Relaxed crystal structures

Ta2N3 (P21/m), no spin, relaxed in r2SCAN:
{"group": "P2_1/m", "cell": {"a": 8.154, "b": 2.978, "c": 8.229, "beta": 91.79}, "sites": [["Ta", "2e", 0.0294, 0.25, 0.1889], ["Ta", "2e", 0.512, 0.25, 0.3154], ["Ta", "2e", 0.1987, 0.25, 0.525], ["Ta", "2e", 0.6931, 0.25, 1.0125], ["N", "2e", 0.113, 0.25, 0.9448], ["N", "2e", 0.6278, 0.25, 0.551], ["N", "2e", 0.2802, 0.25, 0.1798], ["N", "2e", 0.7753, 0.25, 0.2904], ["N", "2e", 0.4592, 0.25, 0.8743], ["N", "2e", 0.9484, 0.25, 0.6256]]}

Ta2N3 (P21/m), relaxed in OFR2:
{"group": "P2_1/m", "cell": {"a": 8.153, "b": 2.975, "c": 8.205, "beta": 91.69}, "sites": [["Ta", "2e", 0.0294, 0.25, 0.1892], ["Ta", "2e", 0.5127, 0.25, 0.315], ["Ta", "2e", 0.1981, 0.25, 0.5236], ["Ta", "2e", 0.6938, 0.25, 1.0115], ["N", "2e", 0.1136, 0.25, 0.9455], ["N", "2e", 0.6272, 0.25, 0.5513], ["N", "2e", 0.2811, 0.25, 0.1817], ["N", "2e", 0.7758, 0.25, 0.2897], ["N", "2e", 0.4593, 0.25, 0.8743], ["N", "2e", 0.9483, 0.25, 0.6246]]}

Ta8ON11 (Pm), no spin, relaxed in r2SCAN:
{"group": "Pm", "cell": {"a": 8.149, "b": 2.966, "c": 8.26, "beta": 91.28}, "sites": [["Ta", "1a", 0, 0, 0], ["Ta", "1a", 0.1712, 0, 0.6893], ["Ta", "1a", 0.4921, 0, 0.4782], ["Ta", "1a", 0.6698, 0, 0.8151], ["Ta", "1b", 0.2052, 0.5, 0.3245], ["Ta", "1b", 0.3832, 0.5, 0.0219], ["Ta", "1b", 0.7217, 0.5, 0.1957], ["Ta", "1b", 0.8868, 0.5, 0.5315], ["O", "1a", 0.4038, 0, 0.83], ["N", "1a", 0.0621, 0, 0.4578], ["N", "1a", 0.2366, 0, 0.133], ["N", "1a", 0.5771, 0, 0.0545], ["N", "1a", 0.7432, 0, 0.3819], ["N", "1a", 0.9095, 0, 0.7172], ["N", "1b", 0.1512, 0.5, 0.8814], ["N", "1b", 0.318, 0.5, 0.5608], ["N", "1b", 0.4685, 0.5, 0.2948], ["N", "1b", 0.6327, 0.5, 0.6339], ["N", "1b", 0.8087, 0.5, 0.9559], ["N", "1b", 0.9763, 0.5, 0.1897]]}

Ta8N11F (Pm), no spin, relaxed in r2SCAN:
{"group": "Pm", "cell": {"a": 8.198, "b": 2.961, "c": 8.305, "beta": 90.99}, "sites": [["Ta", "1a", 0, 0, 0], ["Ta", "1a", 0.1588, 0, 0.3371], ["Ta", "1a", 0.4795, 0, 0.1365], ["Ta", "1a", 0.6571, 0, 0.8441], ["Ta", "1b", 0.2769, 0.5, 0.8131], ["Ta", "1b", 0.439, 0.5, 0.4929], ["Ta", "1b", 0.7673, 0.5, 0.2848], ["Ta", "1b", 0.9584, 0.5, 0.6171], ["N", "1a", 0.0898, 0, 0.7658], ["N", "1a", 0.2565, 0, 0.9983], ["N", "1a", 0.4323, 0, 0.6903], ["N", "1a", 0.5921, 0, 0.3719], ["N", "1a", 0.7418, 0, 0.1018], ["N", "1a", 0.9049, 0, 0.4394], ["N", "1b", 0.0176, 0.5, 0.1894], ["N", "1b", 0.1847, 0.5, 0.5241], ["N", "1b", 0.3342, 0.5, 0.2643], ["N", "1b", 0.5155, 0.5, 0.9468], ["N", "1b", 0.8496, 0.5, 0.8537], ["F", "1b", 0.6771, 0.5, 0.6288]]}
